Relaxed surfaces of Nd2ThSi4 (Immm)

Miller indices refer to the conventional cell with roughly a = 4.0 Å, b = 4.4 Å, c = 17.9 Å. A slab's termination, or an adsorbate's site, needn't be the most stable one. Unless it was free, the lattice is the bulk crystal's, which may come from another functional.

A (001) slab (4 Nd, 8 Si and 2 Th atoms), relaxed in r2SCAN:
14
Lattice="3.9987 0 0 0 4.4084 0 0 0 31.0189" pbc="T T F"
Nd 0 0 7.883
Si 1.999 2.204 8.513
Si 0 2.204 9.885
Th 1.999 0 11.045
Si 0 2.204 12.214
Si 1.999 2.204 13.625
Nd 0 0 14.273
Nd 1.999 2.204 16.746
Si 0 0 17.394
Si 1.999 0 18.805
Th 0 2.204 19.973
Si 1.999 0 21.134
Si 0 0 22.506
Nd 1.999 2.204 23.136

A (112) slab (8 Nd, 16 Si and 4 Th atoms), relaxed in r2SCAN:
28
Lattice="5.9518 0 0 -0.2893 9.3989 0 0 0 25.2439" pbc="T T F"
Si 0.409 1.294 7.826
Nd 3.299 2.094 8.01
Si 4.726 6.819 8.034
Th 1.668 7.962 8.577
Si 4.565 9.07 8.668
Nd 0.287 4.386 8.814
Si 3.225 5.156 8.875
Si 3.578 0.56 10.62
Si 1.957 5.939 10.841
Nd 0.57 1.218 10.861
Th 4.867 7.056 11.218
Nd 3.567 3.513 11.574
Si 1.927 8.172 11.578
Si 0.573 4.17 11.792
Si 0.584 9.028 13.452
Nd 3.831 0.286 13.67
Si 5.182 5.026 13.666
Th 2.242 6.142 14.026
Nd 0.877 2.581 14.383
Si 5.152 7.259 14.403
Si 3.821 3.239 14.623
Si 3.884 8.042 16.369
Nd 0.87 8.812 16.43
Si 2.544 4.128 16.576
Th 5.441 5.236 16.667
Nd 4.1 1.705 17.234
Si 2.383 6.379 17.21
Si 1.037 2.505 17.418

A (100) slab (12 Nd, 24 Si and 6 Th atoms), relaxed in r2SCAN:
42
Lattice="4.4084 0 0 0 17.8401 0 0 0 25.6168" pbc="T T F"
Si 2.204 1.216 7.785
Nd 0 3.226 7.772
Si 0 6.633 7.831
Si 0 11.207 7.831
Nd 0 14.614 7.772
Si 2.204 16.624 7.785
Th 2.204 8.92 8.052
Th 0 0 9.703
Si 2.204 2.578 9.742
Si 2.204 15.262 9.742
Nd 2.204 5.639 9.777
Nd 2.204 12.201 9.777
Si 0 7.745 9.882
Si 0 10.095 9.882
Si 2.204 1.17 11.765
Nd 0 3.244 11.767
Nd 0 14.596 11.767
Si 2.204 16.67 11.765
Si 0 6.35 11.855
Th 2.204 8.92 11.864
Si 0 11.49 11.855
Th 0 0 13.753
Si 2.204 2.57 13.761
Si 2.204 15.27 13.761
Nd 2.204 5.676 13.85
Si 0 7.75 13.851
Si 0 10.09 13.851
Nd 2.204 12.164 13.85
Si 2.204 1.175 15.734
Si 2.204 16.666 15.734
Nd 0 3.281 15.84
Nd 0 14.559 15.84
Si 0 6.342 15.875
Th 2.204 8.92 15.914
Si 0 11.498 15.875
Th 0 0 17.565
Si 2.204 2.287 17.785
Nd 2.204 5.694 17.845
Si 0 7.704 17.831
Si 0 10.136 17.831
Nd 2.204 12.146 17.845
Si 2.204 15.553 17.785
